Relaxed structures: P63/mmc BaAgP(0001) on Fm-3m BaF2(111)

2 cells of BaAgP(0001) on 2 of BaF2(111), with [11-20] along [10-1]; the film is strained by −2.9% and −2.9% in the plane and +2.7% along its normal. The learned potential PET-MAD placed the film on the substrate, for up to three pairs of terminations. DFT then relaxed up to 6 Å on each side of the interface, with the rest of the substrate held and the rest of the film rigid, and the same atoms of each slab alone.

The interface (10 Ag, 22 Ba, 24 F and 10 P atoms), relaxed in r2SCAN+rVV10:
66
Lattice="4.3524 0 0 0 7.5386 0 0 0 57.6" pbc="T T F"
F 2.177 3.768 7.184
F 0.001 7.537 7.184
Ba 2.173 1.251 8.01
Ba 4.349 5.02 8.01
F 4.352 2.509 8.917
F 2.175 6.278 8.917
F 2.177 1.258 10.654
F 0.001 5.028 10.654
Ba 4.348 2.512 11.563
Ba 2.172 6.282 11.563
F 0 0 12.464
F 2.176 3.769 12.464
F 0 2.513 14.241
F 2.176 6.282 14.241
Ba 0 0 15.13
Ba 2.176 3.769 15.13
F 2.176 1.256 16.018
F 0 5.026 16.018
F 0 0 17.795
F 2.176 3.769 17.795
Ba 2.176 1.256 18.683
Ba 0 5.026 18.683
F 0 2.513 19.572
F 2.176 6.282 19.572
F 2.176 1.256 21.349
F 0 5.026 21.349
Ba 0 2.478 22.242
Ba 2.176 6.314 22.261
F 2.177 3.777 23.055
F 0.001 7.522 23.206
F 0.002 2.439 24.915
F 2.178 6.374 24.936
Ba 2.178 3.829 25.613
Ba 0.002 7.469 26.013
F 0.002 4.913 26.4
F 2.178 1.441 26.682
Ba 0.005 2.746 28.368
P 2.181 4.129 30.044
Ag 0.005 5.459 30.017
P 0.005 0.336 30.339
Ag 2.181 1.487 30.29
Ba 2.181 6.555 32.449
Ba 0.005 2.87 32.482
Ag 0.005 0.317 34.733
P 2.181 1.574 34.733
Ag 2.181 4.087 34.733
P 0.005 5.343 34.733
Ba 0.005 2.83 37.008
Ba 2.181 6.6 37.008
P 0.005 0.317 39.284
Ag 2.181 1.574 39.284
P 2.181 4.087 39.284
Ag 0.005 5.343 39.284
Ba 0.005 2.83 41.559
Ba 2.181 6.6 41.559
Ag 0.005 0.317 43.835
P 2.181 1.574 43.835
Ag 2.181 4.087 43.835
P 0.005 5.343 43.835
Ba 0.003 2.771 46.112
Ba 2.178 6.644 46.102
P 2.181 4.111 48.115
Ag 0.005 5.242 48.303
P 0.004 0.311 48.561
Ag 2.181 1.696 48.585
Ba 2.179 6.465 50.292

The strained slab of P63/mmc BaAgP(0001) alone (10 Ag, 10 Ba and 10 P atoms), relaxed in r2SCAN+rVV10:
30
Lattice="4.3524 0 0 0 7.5386 0 0 0 35.84" pbc="T T F"
Ba 0.012 2.687 6.919
P 2.188 4.085 8.611
Ag 0.012 5.462 8.622
Ag 2.188 1.47 8.901
P 0.012 0.343 9.069
Ba 0.012 2.875 11.109
Ba 2.188 6.541 11.085
Ag 0.013 0.315 13.369
P 2.189 1.571 13.369
Ag 2.189 4.084 13.369
P 0.013 5.341 13.369
Ba 0.013 2.828 15.644
Ba 2.189 6.597 15.644
P 0.013 0.315 17.92
Ag 2.189 1.571 17.92
P 2.189 4.084 17.92
Ag 0.013 5.341 17.92
Ba 0.013 2.828 20.195
Ba 2.189 6.597 20.195
Ag 0.013 0.315 22.471
P 2.189 1.571 22.471
Ag 2.189 4.084 22.471
P 0.013 5.341 22.471
Ba 0.01 2.769 24.749
Ba 2.185 6.642 24.739
P 2.188 4.109 26.751
Ag 0.013 5.239 26.939
P 0.011 0.308 27.197
Ag 2.188 1.694 27.222
Ba 2.186 6.462 28.929
